Relaxed structures from a DFT study of the 1/2⟨111⟩ screw dislocation in Mo (Im-3m)

They can include metastable forms and reference structures, such as a clean host or a free molecule. Learned potentials proposed many of the starting structures, and made any amorphous part.

A clean dipole's atoms and cell (Mo231), relaxed in PBEsol:
231
Lattice="26.8772 -24.396 1.3538 26.8772 24.396 -1.3538 0 0 2.7105" pbc="T T T"
Mo 27.551 21.078 -1.038
Mo 37.763 12.197 -0.619
Mo 14.741 12.197 -0.549
Mo 18.612 9.993 -0.378
Mo 33.944 9.976 -0.445
Mo 18.611 14.401 -0.378
Mo 33.944 14.419 -0.444
Mo 18.619 5.583 -0.279
Mo 30.126 7.749 -0.295
Mo 22.465 7.778 -0.258
Mo 26.304 9.979 -0.275
Mo 22.466 12.197 -0.3
Mo 30.128 12.197 -0.337
Mo 26.304 14.414 -0.274
Mo 22.464 16.616 -0.258
Mo 30.125 16.645 -0.293
Mo 30.105 3.303 -0.164
Mo 26.291 5.543 -0.196
Mo 26.291 18.851 -0.195
Mo 30.104 21.092 -0.162
Mo 18.591 1.156 -0.052
Mo 22.445 3.349 -0.132
Mo 9.552 3.384 -0.086
Mo 44.131 5.527 -0.096
Mo 26.25 1.105 -0.047
Mo 26.251 23.29 -0.046
Mo 40.315 3.335 0.076
Mo 9.573 7.785 0.066
Mo 33.864 -3.38 0.217
Mo 18.54 -3.298 0.217
Mo 37.721 -1.165 0.219
Mo 14.756 -1.093 0.218
Mo 40.31 7.769 0.152
Mo 46.767 -3.37 0.291
Mo 13.46 5.581 0.335
Mo 13.452 9.99 0.295
Mo 36.489 9.981 0.348
Mo 36.489 14.414 0.349
Mo 42.922 -1.168 0.367
Mo 4.482 -1.074 0.375
Mo 50.574 -1.124 0.409
Mo 36.49 5.543 0.408
Mo 14.707 -5.545 0.493
Mo 46.715 1.072 0.525
Mo 8.275 1.167 0.534
Mo 32.672 7.749 0.537
Mo 17.328 7.789 0.514
Mo 17.321 12.197 0.467
Mo 32.672 12.197 0.495
Mo 32.671 16.645 0.539
Mo 37.745 -9.991 0.606
Mo 37.737 -5.583 0.565
Mo 4.43 3.368 0.61
Mo 21.183 9.991 0.593
Mo 28.854 9.974 0.602
Mo 25.027 12.197 0.622
Mo 21.183 14.403 0.593
Mo 28.854 14.419 0.603
Mo 10.887 -7.771 0.749
Mo 36.441 1.092 0.681
Mo 13.476 1.162 0.686
Mo 32.656 3.297 0.683
Mo 17.332 3.378 0.684
Mo 28.844 5.53 0.683
Mo 46.68 5.524 0.719
Mo 21.181 5.573 0.683
Mo 25.023 7.767 0.661
Mo 25.023 16.627 0.662
Mo 21.18 18.821 0.682
Mo 28.844 18.864 0.685
Mo 41.624 -7.786 0.834
Mo 10.882 -3.337 0.825
Mo 28.805 1.088 0.845
Mo 24.998 3.332 0.778
Mo 42.866 3.306 0.773
Mo 8.274 5.585 0.842
Mo 24.998 21.061 0.779
Mo 24.946 -1.106 0.948
Mo 21.143 1.14 0.86
Mo 42.857 7.757 0.922
Mo 7.066 -5.528 0.996
Mo 28.752 -3.351 1.032
Mo 41.645 -3.386 0.986
Mo 32.606 -1.158 0.953
Mo 17.288 -1.068 1.019
Mo 24.905 -18.852 1.096
Mo 45.495 -5.586 1.072
Mo 24.905 -5.544 1.097
Mo 21.092 -3.305 1.065
Mo 39.038 1.107 1.125
Mo 12.159 3.405 1.127
Mo 39.036 5.554 1.128
Mo 12.16 7.783 1.129
Mo 39.037 9.985 1.129
Mo 32.579 -18.812 1.182
Mo 21.071 -16.646 1.194
Mo 28.732 -16.617 1.158
Mo 24.893 -14.416 1.175
Mo 21.069 -12.198 1.237
Mo 28.731 -12.198 1.2
Mo 24.893 -9.981 1.175
Mo 21.071 -7.751 1.196
Mo 28.732 -7.779 1.159
Mo 32.578 -5.585 1.18
Mo 49.321 -3.352 1.222
Mo 7.031 -1.068 1.238
Mo 17.253 -14.42 1.345
Mo 32.585 -14.402 1.279
Mo 17.253 -9.977 1.346
Mo 32.585 -9.995 1.278
Mo 17.253 -5.528 1.26
Mo 36.429 -3.385 1.264
Mo 45.468 -1.158 1.301
Mo 35.217 7.758 1.335
Mo 16.033 9.992 1.327
Mo 35.216 12.197 1.302
Mo 16.033 14.402 1.326
Mo 35.217 16.637 1.335
Mo 36.45 -7.786 1.419
Mo 13.438 -3.337 1.433
Mo 3.176 1.141 1.397
Mo 49.269 1.088 1.41
Mo 16.046 5.584 1.418
Mo 31.4 9.973 1.448
Mo 31.4 14.422 1.449
Mo 13.434 -12.199 1.52
Mo 36.456 -12.199 1.45
Mo 13.433 -7.771 1.506
Mo 35.207 3.307 1.482
Mo 31.394 5.524 1.536
Mo 19.9 7.787 1.502
Mo 23.747 9.985 1.53
Mo 19.897 12.197 1.456
Mo 27.581 12.197 1.513
Mo 23.747 14.408 1.53
Mo 19.9 16.607 1.502
Mo 31.394 18.871 1.538
Mo 40.329 -9.991 1.648
Mo 41.633 1.091 1.572
Mo 10.847 1.167 1.585
Mo 45.417 3.296 1.571
Mo 6.988 3.378 1.576
Mo 19.891 3.367 1.649
Mo 23.737 5.558 1.611
Mo 27.576 7.757 1.552
Mo 27.576 16.637 1.553
Mo 23.737 18.836 1.611
Mo 40.336 -5.583 1.687
Mo 31.358 1.073 1.729
Mo 16.045 1.166 1.727
Mo 27.551 3.316 1.671
Mo 27.5 -23.274 1.845
Mo 9.613 -5.545 1.763
Mo 27.5 -1.124 1.845
Mo 23.697 1.122 1.766
Mo 41.583 5.543 1.848
Mo 23.645 -21.08 1.938
Mo 44.204 -7.791 1.866
Mo 23.645 -3.317 1.94
Mo 35.152 -1.167 1.885
Mo 19.838 -1.074 1.882
Mo 10.861 5.582 1.923
Mo 41.585 9.981 1.909
Mo 27.46 -18.837 2
Mo 27.46 -5.56 2.001
Mo 31.306 -3.369 1.963
Mo 44.209 -3.38 2.035
Mo 5.78 -3.298 2.04
Mo 40.351 -1.168 2.028
Mo 9.564 -1.092 2.037
Mo 23.621 -16.638 2.058
Mo 31.297 -16.609 2.109
Mo 27.45 -14.41 2.081
Mo 23.616 -12.198 2.098
Mo 27.449 -9.986 2.081
Mo 23.62 -7.758 2.059
Mo 31.297 -7.788 2.109
Mo 19.802 -5.525 2.075
Mo 15.989 -3.308 2.129
Mo 37.764 7.77 2.105
Mo 19.796 -14.423 2.162
Mo 31.3 -12.198 2.155
Mo 19.797 -9.974 2.163
Mo 35.15 -5.585 2.193
Mo 1.927 -1.089 2.201
Mo 48.02 -1.142 2.214
Mo 37.759 3.336 2.179
Mo 14.747 7.784 2.192
Mo 35.164 -14.404 2.285
Mo 15.981 -12.199 2.309
Mo 35.163 -9.993 2.284
Mo 15.98 -7.759 2.277
Mo 51.823 1.105 2.303
Mo 5.729 1.157 2.31
Mo 14.768 3.383 2.347
Mo 44.165 1.066 2.373
Mo 47.97 3.302 2.419
Mo 33.943 5.527 2.351
Mo 39.037 -12.199 2.482
Mo 12.16 -9.987 2.483
Mo 39.037 -7.784 2.481
Mo 12.16 -5.556 2.483
Mo 39.037 -3.406 2.482
Mo 12.158 -1.109 2.489
Mo 33.908 1.067 2.592
Mo 26.199 -21.063 2.832
Mo 42.923 -5.586 2.769
Mo 8.33 -3.308 2.838
Mo 26.198 -3.334 2.834
Mo 22.392 -1.089 2.766
Mo 30.054 -1.141 2.751
Mo 22.353 -18.865 2.926
Mo 30.016 -18.822 2.929
Mo 26.174 -16.628 2.949
Mo 30.016 -5.574 2.929
Mo 22.353 -5.532 2.928
Mo 22.343 -14.421 3.009
Mo 30.013 -14.405 3.018
Mo 26.17 -12.198 2.989
Mo 22.342 -9.976 3.01
Mo 30.013 -9.992 3.018
Mo 26.174 -7.768 2.95
Mo 18.525 -16.647 3.073
Mo 33.869 -16.607 3.099
Mo 18.525 -12.199 3.116
Mo 33.876 -12.198 3.144
Mo 18.525 -7.751 3.074
Mo 33.869 -7.79 3.097
Mo 37.745 -14.406 3.317
Mo 14.708 -9.982 3.263
Mo 28.753 -21.046 3.743

A clean dipole's atoms and cell (Mo231), relaxed in PBEsol:
231
Lattice="26.877 -24.3964 1.3048 26.877 24.3964 -1.3048 0 0 2.7105" pbc="T T T"
Mo 26.355 21.061 -0.981
Mo 13.517 12.197 -0.649
Mo 17.391 9.992 -0.454
Mo 36.573 12.196 -0.475
Mo 17.39 14.402 -0.448
Mo 32.752 5.523 -0.254
Mo 21.257 7.786 -0.284
Mo 25.105 9.984 -0.252
Mo 32.758 9.971 -0.333
Mo 21.254 12.197 -0.321
Mo 28.938 12.195 -0.265
Mo 32.758 14.42 -0.325
Mo 21.257 16.607 -0.267
Mo 25.094 5.557 -0.18
Mo 28.934 7.755 -0.234
Mo 25.105 14.408 -0.243
Mo 28.934 16.636 -0.216
Mo 25.094 18.835 -0.153
Mo 32.751 18.869 -0.227
Mo 28.909 3.315 -0.124
Mo 21.248 3.367 -0.146
Mo 28.909 21.078 -0.088
Mo 25.054 1.122 -0.034
Mo 36.51 -1.168 0.081
Mo 21.195 -1.074 0.077
Mo 42.941 5.544 0.06
Mo 12.219 5.581 0.137
Mo 45.567 -3.38 0.225
Mo 7.137 -3.299 0.23
Mo 41.709 -1.168 0.221
Mo 10.92 -1.094 0.23
Mo 12.226 9.989 0.182
Mo 17.346 -3.307 0.318
Mo 39.121 7.769 0.32
Mo 39.12 12.197 0.314
Mo 36.508 -5.586 0.378
Mo 3.285 -1.09 0.396
Mo 49.378 -1.143 0.41
Mo 39.117 3.335 0.387
Mo 16.105 7.784 0.408
Mo 16.099 12.197 0.383
Mo 17.337 -7.758 0.458
Mo 7.086 1.157 0.51
Mo 35.302 9.975 0.484
Mo 35.301 14.417 0.492
Mo 45.524 1.067 0.575
Mo 49.327 3.303 0.625
Mo 16.125 3.383 0.555
Mo 35.301 5.525 0.562
Mo 19.976 5.583 0.641
Mo 31.483 7.748 0.63
Mo 19.969 9.993 0.551
Mo 23.823 12.196 0.633
Mo 31.486 12.195 0.596
Mo 19.969 14.401 0.559
Mo 31.483 16.643 0.648
Mo 13.517 -9.987 0.66
Mo 40.394 -7.785 0.661
Mo 13.518 -5.556 0.667
Mo 40.393 -3.406 0.665
Mo 13.516 -1.109 0.675
Mo 27.649 5.542 0.724
Mo 7.059 5.584 0.749
Mo 23.822 7.777 0.667
Mo 27.662 9.978 0.654
Mo 27.661 14.413 0.663
Mo 23.822 16.615 0.684
Mo 35.267 1.065 0.794
Mo 23.802 3.349 0.784
Mo 31.462 3.302 0.752
Mo 10.91 3.384 0.832
Mo 45.489 5.528 0.826
Mo 27.649 18.85 0.751
Mo 23.802 21.044 0.818
Mo 9.697 -7.76 0.87
Mo 31.412 -1.142 0.947
Mo 27.608 1.104 0.864
Mo 19.948 1.156 0.859
Mo 27.608 23.289 0.909
Mo 44.28 -5.587 0.954
Mo 9.687 -3.31 1.026
Mo 27.556 -3.334 1.024
Mo 23.749 -1.089 0.961
Mo 41.673 3.336 0.996
Mo 10.93 7.784 0.992
Mo 23.711 -18.865 1.087
Mo 31.374 -18.822 1.09
Mo 27.532 -16.628 1.114
Mo 27.531 -7.768 1.132
Mo 31.374 -5.574 1.115
Mo 23.71 -5.531 1.114
Mo 35.222 -3.38 1.118
Mo 19.897 -3.297 1.117
Mo 39.079 -1.166 1.123
Mo 16.112 -1.092 1.122
Mo 41.668 7.769 1.077
Mo 19.883 -16.646 1.238
Mo 23.7 -14.42 1.178
Mo 31.371 -14.405 1.187
Mo 27.527 -12.198 1.163
Mo 23.7 -9.975 1.187
Mo 31.371 -9.992 1.196
Mo 48.125 -3.37 1.192
Mo 14.809 9.99 1.225
Mo 35.227 -16.607 1.265
Mo 19.882 -12.198 1.29
Mo 35.233 -12.199 1.317
Mo 35.226 -7.791 1.278
Mo 19.882 -7.75 1.255
Mo 44.28 -1.168 1.273
Mo 5.839 -1.074 1.281
Mo 51.932 -1.124 1.315
Mo 37.848 5.542 1.33
Mo 14.818 5.581 1.259
Mo 37.847 9.98 1.278
Mo 37.846 14.413 1.285
Mo 16.065 -14.415 1.433
Mo 16.065 -9.982 1.44
Mo 16.064 -5.544 1.387
Mo 1.98 1.122 1.402
Mo 48.073 1.072 1.437
Mo 9.631 1.166 1.444
Mo 18.685 7.789 1.439
Mo 18.679 12.197 1.4
Mo 34.029 12.196 1.428
Mo 39.102 -9.992 1.493
Mo 39.094 -5.583 1.459
Mo 5.787 3.368 1.525
Mo 34.03 7.748 1.462
Mo 22.541 9.99 1.522
Mo 30.212 9.973 1.53
Mo 22.541 14.403 1.53
Mo 30.212 14.418 1.54
Mo 18.685 16.605 1.453
Mo 34.029 16.644 1.479
Mo 12.244 -7.771 1.64
Mo 37.8 1.09 1.596
Mo 14.832 1.164 1.595
Mo 34.015 3.295 1.6
Mo 18.689 3.378 1.6
Mo 30.202 5.529 1.604
Mo 22.538 5.572 1.603
Mo 26.38 7.766 1.585
Mo 26.385 12.196 1.555
Mo 26.38 16.626 1.603
Mo 22.538 18.82 1.628
Mo 30.201 18.863 1.631
Mo 42.981 -7.786 1.725
Mo 12.238 -3.338 1.722
Mo 26.356 3.332 1.693
Mo 44.225 3.308 1.691
Mo 26.304 -23.291 1.808
Mo 22.5 1.14 1.771
Mo 30.162 1.087 1.756
Mo 9.632 5.585 1.763
Mo 44.214 7.758 1.848
Mo 30.11 -21.046 1.899
Mo 8.423 -5.53 1.892
Mo 30.11 -3.351 1.934
Mo 43.002 -3.386 1.885
Mo 33.964 -1.158 1.859
Mo 18.645 -1.067 1.924
Mo 26.304 -1.106 1.854
Mo 26.263 -18.852 1.967
Mo 30.09 -16.617 2.034
Mo 46.853 -5.586 1.968
Mo 26.263 -5.544 1.994
Mo 22.449 -3.304 1.966
Mo 40.395 1.107 2.043
Mo 22.429 -16.645 2.07
Mo 26.25 -14.415 2.055
Mo 22.426 -12.197 2.121
Mo 30.088 -12.198 2.084
Mo 26.25 -9.98 2.063
Mo 30.09 -7.779 2.051
Mo 22.429 -7.75 2.088
Mo 33.936 -5.585 2.077
Mo 4.584 -3.305 2.093
Mo 8.388 -1.069 2.143
Mo 13.519 3.405 2.052
Mo 40.394 5.554 2.051
Mo 13.518 7.783 2.056
Mo 40.395 9.985 2.058
Mo 18.61 -14.419 2.225
Mo 33.943 -14.403 2.159
Mo 18.61 -9.977 2.233
Mo 33.942 -9.995 2.166
Mo 18.611 -5.527 2.155
Mo 37.786 -3.385 2.163
Mo 46.826 -1.159 2.207
Mo 37.813 -12.199 2.334
Mo 37.807 -7.786 2.309
Mo 14.794 -3.337 2.331
Mo 4.533 1.141 2.308
Mo 50.627 1.088 2.321
Mo 17.404 5.584 2.34
Mo 36.575 7.756 2.26
Mo 14.792 -12.199 2.404
Mo 14.79 -7.771 2.397
Mo 36.566 3.305 2.4
Mo 41.686 -9.991 2.535
Mo 42.992 1.092 2.488
Mo 12.203 1.166 2.496
Mo 46.775 3.297 2.488
Mo 8.345 3.378 2.492
Mo 41.693 -5.583 2.581
Mo 32.717 1.072 2.64
Mo 17.401 1.166 2.637
Mo 10.971 -5.546 2.658
Mo 25.003 -21.08 2.805
Mo 25.003 -3.317 2.841
Mo 28.858 -1.124 2.751
Mo 21.161 -18.871 2.945
Mo 28.817 -18.837 2.871
Mo 24.978 -16.638 2.933
Mo 28.818 -5.559 2.897
Mo 32.664 -3.369 2.864
Mo 32.654 -16.609 2.985
Mo 21.154 -14.422 3.042
Mo 28.807 -14.41 2.961
Mo 24.974 -12.197 2.982
Mo 32.657 -12.199 3.039
Mo 28.807 -9.986 2.97
Mo 24.978 -7.757 2.952
Mo 32.654 -7.788 3.001
Mo 21.16 -5.524 2.971
Mo 21.154 -9.973 3.051
Mo 36.521 -14.404 3.165
Mo 17.338 -12.198 3.193
Mo 36.521 -9.994 3.172
Mo 27.557 -21.063 3.699
